Relaxed structures from a DFT study of these cases:
- an N vacancy with added 2 H near the interface of SiO2 on GaN(1-100)
- an N vacancy near the interface of SiO2 on GaN(1-100)

They can include metastable forms and reference structures, such as a clean host or a free molecule. Learned potentials proposed many of the starting structures, and made any amorphous part.

A periodic cell (Ga80H4N79O70Si35, charge -1), relaxed in r2SCAN:
268
Lattice="12.7344 0 0 0 10.3688 0 -0.7418 0.9081 25.2844" pbc="T T T"
N 10.877 4.715 0.417
Ga 10.896 2.741 0.588
N 4.562 4.865 0.627
Ga 10.923 7.947 0.636
Ga 1.385 8.062 0.608
N 10.843 9.902 0.635
N 1.458 10.053 0.591
Ga 1.395 2.815 0.678
N 7.695 4.633 0.691
N 1.385 4.768 0.663
Ga 7.726 8.036 0.673
Ga 4.585 2.908 0.801
Ga 4.541 8.084 0.793
N 4.615 10.039 0.813
Ga 7.723 2.721 0.942
N 7.689 10.005 0.887
Ga 12.512 0.257 1.489
Ga 9.321 5.382 1.544
Ga 12.471 5.441 1.47
N 12.503 2.207 1.566
Ga 2.957 5.503 1.596
N 9.326 7.33 1.603
N 12.537 7.394 1.574
Ga 9.337 0.23 1.712
Ga 2.98 0.306 1.686
N 9.396 2.175 1.719
N 2.973 2.257 1.676
Ga 6.156 5.45 1.655
N 2.915 7.445 1.664
N 6.15 7.393 1.666
Ga 6.141 0.29 1.827
N 6.103 2.229 1.828
N 12.494 4.808 3.343
Ga 12.502 2.846 3.412
N 2.962 4.833 3.43
N 9.332 4.796 3.411
Ga 9.33 7.993 3.445
Ga 12.52 8.029 3.411
N 12.518 9.994 3.361
Ga 9.361 2.845 3.518
Ga 2.958 2.879 3.502
N 6.14 4.825 3.49
Ga 2.937 8.05 3.493
Ga 6.147 8.024 3.507
N 2.961 10.007 3.489
N 9.336 9.951 3.51
Ga 6.14 2.877 3.607
N 6.139 9.973 3.596
Ga 10.932 5.442 4.341
Ga 1.343 5.453 4.34
N 10.936 7.39 4.349
Ga 10.949 0.249 4.367
Ga 1.345 0.275 4.363
Ga 7.757 0.254 4.449
N 1.348 2.231 4.372
N 7.765 2.213 4.444
N 10.952 2.205 4.401
Ga 7.755 5.446 4.395
Ga 4.536 5.467 4.407
N 1.349 7.404 4.385
N 4.536 7.412 4.407
N 7.744 7.39 4.399
Ga 4.534 0.275 4.455
N 4.528 2.229 4.455
Ga 1.356 2.864 6.22
Ga 10.929 2.857 6.235
N 1.356 4.818 6.187
N 4.547 4.822 6.24
N 7.747 4.811 6.231
N 10.921 4.81 6.189
Ga 1.37 8.044 6.224
Ga 7.729 8.036 6.243
Ga 10.921 8.035 6.19
N 1.363 10.001 6.196
N 10.932 9.99 6.199
Ga 4.544 2.869 6.281
Ga 7.755 2.859 6.277
Ga 4.545 8.044 6.256
N 4.543 9.995 6.264
N 7.741 9.989 6.264
Ga 9.347 0.267 7.149
Ga 12.513 0.269 7.133
N 2.941 2.225 7.146
N 12.51 2.222 7.147
Ga 12.505 5.449 7.144
N 9.332 7.398 7.106
N 12.508 7.398 7.103
Ga 2.944 0.27 7.156
Ga 6.141 0.263 7.175
N 6.153 2.222 7.169
N 9.348 2.223 7.181
Ga 9.346 5.448 7.161
Ga 2.938 5.461 7.155
Ga 6.151 5.455 7.166
N 2.956 7.412 7.162
N 6.134 7.406 7.174
Ga -0.237 8.033 8.929
Ga 9.324 8.046 8.94
Ga -0.235 2.875 8.983
Ga 2.956 2.868 8.982
Ga 6.158 2.866 9.009
Ga 9.339 2.867 9.034
N -0.235 4.819 8.983
N 2.941 4.819 8.986
N 6.157 4.82 8.999
N 9.346 4.811 9.001
Ga 6.121 8.038 9.037
Ga 2.966 8.054 9.029
N -0.223 9.996 8.951
N 2.955 10.004 8.975
N 6.139 9.99 8.993
N 9.337 10.007 8.97
N 10.893 7.381 9.802
N 1.358 2.236 9.869
N 4.559 2.202 9.873
Ga 7.762 5.435 9.943
Ga 1.342 5.466 9.949
Ga 4.54 5.464 9.908
N 1.37 7.399 9.857
N 7.752 7.39 9.866
Ga 1.367 10.644 9.895
Ga 4.541 10.608 9.929
Ga 7.736 10.647 9.891
Ga 10.936 10.663 9.886
N 7.738 2.236 9.958
N 10.932 2.25 9.952
Ga 10.932 5.44 9.982
N 4.531 7.415 10.009
Ga 0.845 8.093 11.621
Ga 11.074 8.056 11.627
Ga 1.366 2.916 11.678
Ga 4.545 2.865 11.68
N 4.557 4.815 11.702
Ga 7.832 8.053 11.667
N 1.375 9.953 11.677
N 4.536 9.96 11.744
N 7.738 10.002 11.693
N 10.918 10.02 11.681
Ga 7.728 2.869 11.823
Ga 10.984 2.883 11.825
N 7.796 4.811 11.798
N 1.32 4.903 11.797
N 10.962 4.838 11.855
Ga 4.557 8.016 11.929
N 2.948 2.21 12.522
N -0.142 2.068 12.632
N 6.311 7.362 12.645
N 9.454 7.458 12.619
Ga 9.34 10.619 12.603
N 6.107 2.161 12.725
N 9.35 2.188 12.665
Ga 6.152 5.413 12.665
Ga 2.976 5.468 12.73
Ga -0.214 10.441 12.687
Ga 2.925 10.56 12.7
Ga 6.134 10.561 12.672
Ga 9.374 5.473 12.803
Ga -0.227 5.499 13.065
N 3.308 7.297 13.267
H 9.354 2.473 13.648
O -0.116 9.013 13.942
Si 2.911 2.83 14.169
O 2.836 4.412 14.182
O 5.98 4.437 14.193
Si 9.358 8.186 14.248
O 6.169 9.577 14.211
O 9.381 9.786 14.199
H 2.821 10.231 14.179
Si 0.072 2.61 14.277
Si 5.78 2.861 14.327
O -0.289 4.149 14.348
Si 6.469 8.003 14.29
Si 12.197 7.556 14.543
O 9.305 5.063 14.591
O 1.561 2.213 14.821
O 4.307 2.345 14.82
O 7.947 7.67 14.873
Si 3.789 7.421 14.959
O 10.629 7.611 15.04
O 11.797 1.629 15.093
O 5.397 7.121 15.11
O 6.73 2.217 15.436
O 3.755 8.886 15.733
O 0.19 7.149 15.921
O 3.017 6.397 15.963
Si 9.324 4.646 16.139
O 10.201 3.29 16.27
Si 11.291 2.163 16.528
O 7.874 4.178 16.688
Si 7.226 2.723 16.883
O 8.137 1.462 17.264
O -0.194 2.811 17.317
O 9.834 5.69 17.278
Si 3.961 9.162 17.319
O 10.701 0.921 17.369
Si 0.178 7.504 17.491
Si 2.903 6.408 17.582
O 0.475 9.097 17.565
O 2.854 10.3 17.677
O 5.349 9.646 18.032
O 6.167 2.923 18.079
O 1.367 6.567 18.083
O 3.706 7.734 18.065
Si 9.332 1.053 18.219
O 3.545 5.096 18.286
O 11.566 7.245 18.335
Si 1.47 9.992 18.455
Si 10.187 6.466 18.646
Si 0.39 2.528 18.79
O 0.779 0.977 18.943
O 9.02 10.023 18.887
O 1.654 3.464 18.981
O 8.98 7.465 19.076
O 9.505 2.267 19.283
Si 3.094 3.988 19.386
O 4.106 2.741 19.515
Si 5.703 2.514 19.562
Si 5.67 9.811 19.635
O 1.836 9.079 19.715
Si 8.579 8.825 19.847
O 6.073 0.987 19.903
O 12.033 2.912 19.907
O 10.432 5.549 19.983
O 6.964 8.91 20.073
Si 10.621 2.369 20.454
O 4.349 9.506 20.551
O 6.389 3.393 20.751
Si 2.923 8.763 20.842
O 10.849 0.859 20.95
O 3.027 4.629 20.866
O 3.25 7.198 20.891
O 8.136 5.316 21.172
O 5.412 5.773 21.209
O 9.454 8.987 21.226
Si 9.734 5.034 21.353
O 10.048 3.447 21.512
Si 6.653 4.774 21.542
Si 3.813 5.856 21.529
O 12.077 8.968 21.784
Si 10.711 9.86 21.799
O 2.087 9.135 22.171
O 10.326 5.722 22.732
Si 0.599 9.287 22.794
O 3.445 5.809 23.118
O 0.318 10.877 23.106
O 6.66 4.688 23.168
O 10.52 10.406 23.307
O 2.627 0.926 23.831
O 8.209 11.065 23.806
O 8.252 6.612 23.933
O 5.425 11.11 23.872
Si 9.857 6.463 24.105
O 5.612 6.839 24.111
Si 6.877 5.868 24.245
O 0.548 8.433 24.162
Si 9.746 1.041 24.273
Si 1.089 1.307 24.252
O 10.101 2.605 24.356
O 0.774 2.87 24.356
Si 4.022 6.647 24.362
O 10.427 7.925 24.355
H 7.027 8.753 24.448
Si 6.861 1.197 24.533
Si 4.027 1.335 24.492
O 4.076 2.931 24.538
O 3.469 8.131 24.508
O 6.967 2.768 24.659
H 0.676 6.021 24.983

A periodic cell (Ga80H4N79O70Si35, net moment 1 μB), relaxed in r2SCAN:
268
Lattice="12.7344 0 0 0 10.3688 0 -0.7418 0.9081 25.2844" pbc="T T T"
N 10.889 4.718 0.434
Ga 10.908 2.744 0.6
N 4.57 4.867 0.634
Ga 1.396 8.067 0.619
N 1.467 10.057 0.608
Ga 1.406 2.819 0.693
N 7.706 4.637 0.706
N 1.396 4.772 0.68
Ga 7.74 8.04 0.698
Ga 10.936 7.951 0.654
N 10.855 9.905 0.65
Ga 4.595 2.91 0.812
Ga 4.551 8.086 0.808
N 4.625 10.041 0.832
N 7.701 10.009 0.908
Ga 7.735 2.725 0.957
Ga 12.523 0.26 1.503
Ga 12.482 5.446 1.484
N 12.515 2.211 1.584
Ga 9.334 5.386 1.558
Ga 2.968 5.507 1.607
N 9.343 7.334 1.631
N 12.551 7.399 1.596
Ga 9.351 0.233 1.728
Ga 2.989 0.309 1.7
N 9.409 2.178 1.736
N 2.984 2.261 1.694
Ga 6.165 5.454 1.663
N 2.924 7.448 1.684
N 6.16 7.397 1.689
Ga 6.152 0.293 1.843
N 6.114 2.233 1.844
Ga 12.516 2.852 3.425
N 2.974 4.84 3.448
N 9.35 4.802 3.432
N 12.509 4.814 3.363
Ga 12.535 8.035 3.432
N 12.533 10 3.382
Ga 9.378 2.85 3.531
Ga 2.971 2.885 3.515
N 6.152 4.832 3.506
Ga 6.159 8.029 3.527
Ga 9.354 7.998 3.47
Ga 2.946 8.056 3.511
N 2.972 10.013 3.508
N 9.356 9.956 3.532
Ga 6.153 2.883 3.619
N 6.154 9.979 3.616
Ga 1.358 0.282 4.378
Ga 10.969 0.253 4.387
N 1.361 2.238 4.393
N 10.968 2.211 4.424
Ga 10.95 5.449 4.36
Ga 1.355 5.46 4.356
Ga 4.547 5.475 4.418
Ga 7.771 5.452 4.403
N 1.361 7.412 4.421
N 4.543 7.42 4.435
N 7.762 7.396 4.421
N 10.961 7.399 4.394
Ga 4.547 0.281 4.465
Ga 7.775 0.26 4.459
N 4.541 2.236 4.472
N 7.78 2.219 4.459
Ga 1.369 2.874 6.233
N 1.368 4.828 6.211
N 7.766 4.82 6.247
N 10.946 4.821 6.215
Ga 10.962 8.042 6.237
N 1.378 10.012 6.22
N 10.958 9.997 6.23
Ga 4.559 2.881 6.289
Ga 7.775 2.867 6.284
Ga 10.951 2.866 6.25
N 4.557 4.834 6.261
Ga 7.756 8.045 6.255
Ga 1.379 8.055 6.257
Ga 4.55 8.054 6.277
N 4.558 10.005 6.281
N 7.766 9.997 6.283
N 9.36 7.406 7.139
Ga -0.198 0.274 7.162
Ga 2.962 0.283 7.164
Ga 6.161 0.277 7.173
Ga 9.37 0.276 7.161
N -0.207 2.23 7.175
N 2.957 2.239 7.166
N 6.17 2.234 7.179
N 9.367 2.231 7.198
Ga -0.21 5.467 7.171
Ga 2.948 5.473 7.17
Ga 6.168 5.466 7.167
Ga 9.366 5.455 7.169
N -0.19 7.418 7.205
N 2.958 7.425 7.214
N 6.152 7.417 7.179
Ga -0.212 2.886 9.001
Ga 2.97 2.893 8.989
Ga 6.179 2.883 9.007
Ga 9.36 2.876 9.041
N -0.211 4.835 9.018
N 2.944 4.846 9.014
N 6.171 4.836 9.009
N 9.366 4.821 9.017
Ga 6.146 8.059 9.018
Ga 9.358 8.055 8.96
N -0.189 10.008 8.996
N 2.98 10.014 8.988
N 6.162 10.009 8.999
N 9.364 10.013 8.994
Ga -0.17 8.052 9.06
Ga 2.962 8.067 9.071
N 1.382 2.242 9.886
N 4.578 2.232 9.883
Ga 7.777 5.448 9.941
Ga 4.559 5.487 9.899
N 7.769 7.402 9.865
N 10.931 7.388 9.873
Ga 4.567 10.64 9.918
Ga 1.406 10.652 9.907
Ga 7.756 10.665 9.89
Ga 10.958 10.665 9.9
N 10.951 2.249 9.972
N 7.756 2.25 9.967
Ga 10.945 5.438 9.994
Ga 1.352 5.496 9.987
N 4.557 7.438 9.998
N 1.407 7.442 10.095
Ga 7.801 8.075 11.65
Ga 1.381 2.912 11.682
Ga 4.577 2.903 11.679
N 4.56 4.859 11.708
Ga 10.985 8.044 11.676
N 1.467 10.018 11.712
N 4.564 10.006 11.741
N 7.753 10.021 11.696
N 10.95 9.996 11.715
Ga 7.743 2.88 11.824
Ga 10.986 2.875 11.833
N 7.794 4.821 11.8
N 1.308 4.883 11.816
N 10.942 4.822 11.862
Ga 4.585 8.068 11.863
Ga 1.409 8.128 12.053
N 2.983 2.287 12.546
N -0.124 2.066 12.639
N 6.273 7.388 12.621
N 9.374 7.454 12.633
Ga -0.159 10.459 12.612
Ga 9.348 10.626 12.62
N 6.121 2.193 12.733
N 9.36 2.189 12.68
Ga 6.16 5.432 12.663
Ga 2.966 5.452 12.691
Ga 6.161 10.597 12.677
Ga 3.004 10.681 12.723
Ga 9.355 5.467 12.812
Ga -0.255 5.432 13.02
N 3.099 7.409 13.14
H 9.365 2.469 13.665
O 0.118 8.759 13.683
Si 2.944 2.903 14.196
O 2.882 4.489 14.204
O 6.02 4.472 14.2
Si 9.295 8.19 14.249
O 6.135 9.598 14.208
O 9.315 9.789 14.212
H 2.889 10.299 14.187
Si 0.091 2.601 14.29
Si 5.811 2.897 14.339
O -0.3 4.134 14.347
Si 6.409 8.022 14.266
Si 12.199 7.443 14.484
O 9.338 5.125 14.61
O 1.595 2.268 14.83
O 4.334 2.406 14.843
Si 3.656 7.515 14.92
O 7.878 7.667 14.879
O 5.244 7.134 14.959
O 10.653 7.69 14.953
O 11.85 1.593 15.11
O 6.764 2.234 15.429
O 3.706 8.954 15.708
O 2.892 6.484 15.904
O 0.144 7.145 15.903
Si 9.354 4.646 16.143
O 10.211 3.271 16.203
Si 11.298 2.153 16.528
O 7.903 4.186 16.685
Si 7.25 2.732 16.888
O 8.145 1.461 17.266
O -0.213 2.829 17.328
O 9.878 5.675 17.287
Si 3.934 9.197 17.311
O 10.7 0.913 17.358
Si 2.85 6.433 17.541
Si 0.143 7.527 17.477
O 0.478 9.113 17.519
O 2.834 10.331 17.678
O 3.68 7.746 18.008
O 5.332 9.659 18.009
O 6.186 2.952 18.069
O 1.326 6.584 18.066
Si 9.338 1.049 18.224
O 3.5 5.108 18.204
O 11.536 7.297 18.328
Si 1.449 10.003 18.45
Si 10.182 6.476 18.661
Si 0.38 2.539 18.801
O 0.747 0.98 18.938
O 9.028 10.016 18.882
O 1.651 3.465 18.978
O 8.956 7.46 19.071
O 9.519 2.272 19.274
Si 3.09 4.018 19.349
O 4.115 2.783 19.476
Si 5.708 2.544 19.551
Si 5.659 9.836 19.616
O 1.819 9.072 19.694
Si 8.568 8.826 19.846
O 6.067 1.01 19.875
O 12.032 2.922 19.924
O 10.444 5.571 19.997
O 6.95 8.93 20.053
Si 10.618 2.376 20.464
O 4.326 9.545 20.518
O 6.391 3.412 20.746
O 3.039 4.678 20.819
Si 2.912 8.787 20.832
O 3.271 7.231 20.884
O 10.836 0.863 20.956
O 8.145 5.332 21.177
O 5.427 5.795 21.209
O 9.445 8.987 21.224
Si 9.741 5.047 21.367
O 10.04 3.456 21.514
Si 6.662 4.789 21.547
Si 3.827 5.884 21.52
O 12.072 8.977 21.792
Si 10.701 9.862 21.805
O 2.076 9.158 22.157
O 10.336 5.728 22.745
Si 0.594 9.3 22.803
O 3.456 5.825 23.108
O 0.316 10.889 23.122
O 6.667 4.695 23.173
O 10.517 10.405 23.314
O 2.633 0.921 23.848
O 8.215 11.069 23.825
O 8.263 6.613 23.949
O 5.433 11.109 23.892
Si 9.869 6.467 24.121
O 5.621 6.843 24.125
O 0.558 8.445 24.17
Si 9.754 1.043 24.286
Si 1.097 1.311 24.266
Si 6.886 5.871 24.256
O 10.112 2.607 24.37
O 0.787 2.875 24.373
Si 4.029 6.651 24.366
O 10.439 7.928 24.375
Si 4.034 1.334 24.507
O 3.474 8.134 24.523
H 7.047 8.747 24.475
Si 6.868 1.201 24.551
O 4.081 2.93 24.552
O 6.971 2.773 24.675
H 0.685 6.023 24.999

A periodic cell (Ga80H4N79O70Si35, charge +1), relaxed in r2SCAN:
268
Lattice="12.7344 0 0 0 10.3688 0 -0.7418 0.9081 25.2844" pbc="T T T"
N 10.863 4.717 0.516
Ga 10.888 2.742 0.616
N 4.559 4.846 0.602
Ga 10.923 7.947 0.644
Ga 1.382 8.053 0.601
N 10.84 9.902 0.637
N 1.45 10.039 0.583
Ga 1.388 2.805 0.656
N 7.696 4.634 0.717
N 1.372 4.761 0.66
Ga 7.73 8.027 0.679
Ga 4.58 2.893 0.778
Ga 4.535 8.062 0.758
N 4.608 10.021 0.804
Ga 7.718 2.716 0.94
N 7.686 9.991 0.895
Ga 12.511 0.253 1.479
Ga 12.474 5.445 1.494
N 12.505 2.203 1.57
Ga 6.143 5.445 1.641
Ga 9.309 5.388 1.587
Ga 2.956 5.494 1.569
N 9.33 7.334 1.627
N 12.539 7.397 1.588
Ga 9.332 0.226 1.712
Ga 2.974 0.298 1.667
N 2.966 2.249 1.663
N 9.385 2.17 1.735
N 2.915 7.435 1.655
N 6.143 7.386 1.658
Ga 6.133 0.282 1.813
N 6.094 2.221 1.821
Ga 12.505 2.851 3.406
N 2.961 4.837 3.42
N 9.331 4.801 3.447
N 12.499 4.812 3.365
Ga 12.523 8.039 3.413
N 12.519 10.002 3.366
Ga 9.359 2.849 3.521
Ga 2.956 2.882 3.479
N 6.137 4.829 3.488
Ga 6.147 8.028 3.489
Ga 9.34 8.003 3.455
Ga 2.937 8.052 3.476
N 2.958 10.01 3.482
N 9.342 9.958 3.521
Ga 6.136 2.881 3.589
N 6.139 9.976 3.593
Ga 1.347 0.285 4.348
Ga 1.35 5.464 4.329
Ga 10.938 5.455 4.345
Ga 4.533 0.283 4.429
Ga 7.757 0.263 4.431
Ga 10.955 0.26 4.363
N 1.351 2.239 4.373
N 4.524 2.236 4.447
N 7.759 2.22 4.443
N 10.955 2.215 4.409
Ga 4.532 5.475 4.385
Ga 7.748 5.457 4.386
N 1.351 7.415 4.396
N 4.536 7.419 4.401
N 7.747 7.4 4.404
N 10.948 7.404 4.38
Ga 1.359 2.884 6.202
Ga 10.937 2.878 6.224
N 1.361 4.838 6.19
N 4.547 4.841 6.236
N 7.748 4.831 6.234
N 10.933 4.832 6.205
Ga 1.369 8.065 6.22
Ga 4.55 8.063 6.227
Ga 7.746 8.056 6.229
Ga 10.947 8.056 6.211
N 1.365 10.021 6.2
N 10.944 10.01 6.216
Ga 4.546 2.889 6.254
Ga 7.756 2.878 6.256
N 4.546 10.014 6.253
N 7.75 10.007 6.261
Ga 2.952 0.3 7.122
Ga 6.146 0.291 7.138
Ga 9.35 0.292 7.126
Ga 12.524 0.292 7.128
N 2.945 2.252 7.141
Ga 2.942 5.483 7.135
Ga 6.15 5.48 7.136
Ga 9.348 5.474 7.134
Ga 12.518 5.483 7.131
N 9.351 7.424 7.131
N 6.155 2.247 7.158
N 9.349 2.246 7.177
N 12.516 2.245 7.152
N -0.204 7.435 7.179
N 2.961 7.433 7.156
N 6.143 7.429 7.156
Ga 9.355 8.076 8.945
Ga -0.223 2.909 8.964
Ga 2.963 2.911 8.954
Ga 6.161 2.901 8.976
Ga 9.336 2.904 9.004
N -0.218 4.86 8.986
N 2.937 4.861 8.989
N 6.154 4.853 8.991
N 9.348 4.852 8.994
Ga -0.178 8.078 9.018
Ga 2.983 8.084 8.983
Ga 6.141 8.078 8.984
N -0.206 10.037 8.985
N 2.973 10.035 8.957
N 6.148 10.027 8.97
N 9.335 10.034 8.971
Ga 10.917 10.694 9.838
N 1.369 2.269 9.864
N 4.567 2.253 9.861
N 10.929 2.274 9.936
Ga 1.348 5.528 9.942
Ga 4.543 5.506 9.877
Ga 7.749 5.479 9.892
Ga 10.944 5.492 9.916
N 7.764 7.428 9.86
N 10.928 7.444 9.897
Ga 1.411 10.682 9.853
Ga 4.558 10.664 9.883
Ga 7.728 10.695 9.859
N 7.74 2.281 9.951
N 1.441 7.471 9.97
N 4.552 7.455 9.958
Ga 1.381 3.009 11.637
Ga 7.758 8.12 11.637
Ga 4.562 2.918 11.655
N 4.542 4.873 11.692
Ga 10.965 8.104 11.706
N 1.439 10.014 11.711
N 4.536 10.026 11.704
N 10.913 10.038 11.708
N 7.723 10.057 11.671
Ga 7.71 2.898 11.805
Ga 10.94 2.944 11.768
N 7.767 4.853 11.794
N 10.919 4.874 11.794
N 1.27 4.955 11.793
Ga 1.498 8.086 11.847
Ga 4.568 8.088 11.815
Ga -0.184 10.691 12.308
O -0.155 7.558 12.414
N 2.957 2.307 12.499
N -0.157 2.182 12.556
Ga 9.35 5.593 12.566
N 6.239 7.403 12.592
Ga 9.302 10.683 12.599
N 6.104 2.209 12.727
N 9.343 2.242 12.652
Ga 2.936 5.466 12.665
Ga 6.115 5.452 12.665
N 9.348 7.521 12.668
Ga 6.124 10.614 12.662
Ga 2.994 10.706 12.703
Ga -0.326 5.546 13.018
N 3.068 7.433 13.06
H 9.359 2.497 13.642
Si 2.911 2.904 14.156
O 2.86 4.49 14.173
O 6.055 4.47 14.196
Si 6.312 8.023 14.244
O 6.045 9.597 14.18
O 9.152 9.878 14.194
H 2.891 10.311 14.161
Si 0.067 2.596 14.252
Si 5.788 2.901 14.345
O -0.244 4.133 14.324
Si 9.186 8.29 14.3
O 1.57 2.211 14.745
O 4.299 2.415 14.806
O 5.139 7.102 14.895
Si 3.556 7.523 14.857
O 7.779 7.671 14.862
O 11.773 1.595 15.029
Si 11.314 6.449 14.98
O 9.999 5.377 15.127
O 10.505 7.881 15.098
O 6.682 2.207 15.464
O 3.652 8.943 15.66
O 2.685 6.527 15.798
O -0.478 6.538 16.281
O 8.117 4.065 16.434
Si 9.624 4.583 16.521
Si 11.472 1.98 16.586
O 10.537 3.274 16.603
Si 7.388 2.676 16.831
O 8.304 1.39 17.098
O 0.143 2.405 17.237
Si 3.867 9.107 17.279
O 10.793 0.766 17.395
Si 2.745 6.347 17.442
O 0.428 8.875 17.437
Si -0.024 7.316 17.624
O 2.722 10.184 17.674
O 9.838 5.518 17.792
O 3.646 7.616 17.904
O 3.383 4.97 18.003
O 5.26 9.585 17.968
O 6.527 3.015 18.14
O 1.264 6.442 18.079
Si 9.375 0.919 18.184
Si 1.363 9.757 18.446
O 11.502 7.327 18.685
Si 0.493 2.276 18.814
O 8.955 9.89 18.807
O 0.696 0.698 19.088
O 1.769 3.166 19.096
Si 10.192 6.459 19.052
O 9.479 2.119 19.275
O 4.3 2.844 19.344
Si 3.143 3.951 19.261
O 8.899 7.371 19.356
Si 5.862 2.538 19.534
O 1.791 8.774 19.633
Si 5.595 9.82 19.569
O 12.005 2.828 19.706
O 6.104 0.969 19.757
Si 8.485 8.825 19.922
O 6.862 8.908 20.067
O 10.586 5.59 20.348
Si 10.656 2.267 20.391
O 4.224 9.624 20.437
O 3.1 4.714 20.681
O 6.474 3.28 20.842
Si 2.9 8.73 20.801
O 10.949 0.771 20.879
O 3.473 7.251 20.934
O 5.521 5.681 21.174
O 8.237 5.154 21.308
O 9.348 9.091 21.284
O 10.153 3.295 21.525
Si 3.926 5.834 21.479
Si 6.721 4.678 21.614
Si 9.819 4.881 21.571
O 12.014 8.898 21.826
Si 10.692 9.851 21.814
O 2.027 9.116 22.093
Si 0.567 9.25 22.787
O 10.373 5.498 22.979
O 3.525 5.744 23.062
O 0.31 10.844 23.093
O 6.64 4.67 23.235
O 10.528 10.457 23.298
O 2.621 0.892 23.818
O 8.205 11.053 23.811
O 5.422 11.084 23.872
O 8.272 6.592 23.956
O 5.625 6.852 24.124
Si 1.082 1.281 24.234
Si 9.866 6.422 24.209
O 0.562 8.408 24.161
Si 9.733 1.056 24.279
O 0.765 2.844 24.343
Si 6.884 5.875 24.273
Si 4.03 6.616 24.324
O 10.066 2.623 24.379
O 10.44 7.895 24.38
Si 6.854 1.175 24.536
Si 4.02 1.311 24.478
O 4.065 2.907 24.523
O 3.447 8.09 24.48
H 7.067 8.739 24.457
O 6.959 2.745 24.67
H 0.647 6.025 24.984
